Relaxed surfaces of AsCu11 (P-3m1)

Miller indices refer to the conventional cell with roughly a = 5.1 Å, c = 6.3 Å. A slab's termination, or an adsorbate's site, needn't be the most stable one. Unless it was free, the lattice is the bulk crystal's, which may come from another functional.

A (0001) slab (2 As and 22 Cu atoms), relaxed in r2SCAN with the first 8 atoms held:
24
Lattice="5.1203 0 0 -2.5601 4.4343 0 0 0 24.5504" pbc="T T F"
As 0 0 11.22
Cu 2.56 0 11.22
Cu -1.28 2.217 11.22
Cu 1.28 2.217 11.22
Cu 1.293 0.746 13.33
Cu 3.828 0.746 13.33
Cu 2.56 2.942 13.33
Cu 0 2.956 13.334
Cu 1.283 0.741 7.094
Cu 3.838 0.741 7.094
Cu 0 2.956 7.097
Cu 2.56 2.953 7.094
Cu 0 1.492 9.117
Cu 2.56 1.478 9.113
Cu -1.268 3.688 9.117
Cu 1.268 3.688 9.117
Cu 0 1.465 15.376
Cu 2.56 1.478 15.351
Cu -1.291 3.702 15.376
Cu 1.291 3.702 15.376
Cu 2.56 0.003 17.406
Cu 1.283 2.216 17.406
Cu 3.838 2.216 17.406
As 0 0 17.652

A (10-10) slab (3 As and 33 Cu atoms), relaxed in r2SCAN with the first 12 atoms held:
36
Lattice="5.1203 0 0 0 6.2603 0 0 0 26.6966" pbc="T T F"
Cu 0 0 11.504
As 2.56 0 11.504
Cu 1.268 4.15 12.251
Cu 3.853 4.15 12.251
Cu 0 2.114 12.982
Cu 2.56 2.11 12.997
Cu 1.28 0 13.721
Cu 3.84 0 13.721
Cu 0 4.15 14.446
Cu 2.56 4.147 14.46
Cu 1.293 2.11 15.192
Cu 3.828 2.11 15.192
As 0 6.13 7.086
Cu 2.56 6.222 7.257
Cu 1.273 4.155 7.895
Cu 3.847 4.155 7.895
Cu 0 2.039 8.47
Cu 2.56 2.139 8.558
Cu 1.256 0.021 9.327
Cu 3.864 0.021 9.327
Cu 0 4.114 10.029
Cu 2.56 4.139 10.044
Cu 1.259 2.108 10.764
Cu 3.862 2.108 10.764
Cu 2.56 6.256 15.933
As 0 6.243 15.99
Cu 1.291 4.157 16.675
Cu 3.829 4.157 16.675
Cu 0 2.079 17.384
Cu 2.56 2.078 17.385
Cu 1.305 6.251 18.241
Cu 3.816 6.251 18.241
Cu 2.56 4.188 18.838
Cu 0 4.188 18.864
Cu 1.288 2.159 19.452
Cu 3.832 2.159 19.452

A (10-11) slab (6 As and 66 Cu atoms), relaxed in r2SCAN:
72
Lattice="5.1203 0 0 0 15.3433 0 0 0 24.9955" pbc="T T F"
Cu 1.256 14.259 7.228
Cu 3.864 14.259 7.228
Cu 0 0.918 7.785
Cu 2.56 0.94 7.77
Cu 0 8.501 7.829
Cu 2.56 8.479 7.828
Cu 1.259 10.535 8.318
Cu 3.862 10.535 8.318
As 2.56 12.561 8.32
Cu 1.283 2.975 8.36
Cu 3.838 2.975 8.36
As 0 5.097 8.681
Cu 2.56 5.095 8.903
Cu 0 12.742 8.851
Cu 1.284 7.176 9.478
Cu 3.837 7.176 9.478
Cu 1.275 14.917 9.567
Cu 3.846 14.917 9.567
Cu 0 1.686 10.137
Cu 2.56 1.684 10.102
Cu 0 9.333 10.121
Cu 2.56 9.302 10.113
Cu 1.297 11.53 10.645
Cu 3.823 11.53 10.645
Cu 1.252 3.863 10.697
Cu 3.868 3.863 10.697
Cu 0 5.952 11.279
Cu 2.56 5.984 11.321
Cu 0 13.641 11.3
Cu 2.56 13.623 11.277
Cu 1.27 0.388 11.926
Cu 3.85 0.388 11.926
Cu 1.29 8.035 11.887
Cu 3.83 8.035 11.887
As 2.56 2.602 12.436
Cu 2.56 10.226 12.449
Cu 0 2.537 12.546
As 0 10.161 12.559
Cu 1.27 4.727 13.108
Cu 3.85 4.727 13.108
Cu 1.29 12.375 13.07
Cu 3.83 12.375 13.07
Cu 0 6.779 13.675
Cu 2.56 6.811 13.716
Cu 0 14.483 13.718
Cu 2.56 14.465 13.695
Cu 1.308 8.899 14.299
Cu 3.813 8.899 14.299
Cu 1.263 1.233 14.35
Cu 3.858 1.233 14.35
Cu 2.56 3.43 14.874
Cu 0 3.461 14.883
Cu 0 11.079 14.893
Cu 2.56 11.077 14.859
Cu 1.286 13.189 15.429
Cu 3.835 13.189 15.429
Cu 1.276 5.587 15.517
Cu 3.844 5.587 15.517
Cu 2.56 0.021 16.144
Cu 0 7.667 16.093
As 2.56 7.666 16.314
Cu 1.277 9.788 16.635
Cu 3.843 9.788 16.635
As 0 0.202 16.675
Cu 1.301 2.227 16.678
Cu 3.819 2.227 16.678
Cu 0 4.284 17.167
Cu 2.56 4.262 17.166
Cu 0 11.823 17.226
Cu 2.56 11.845 17.211
Cu 1.304 13.847 17.768
Cu 3.816 13.847 17.768
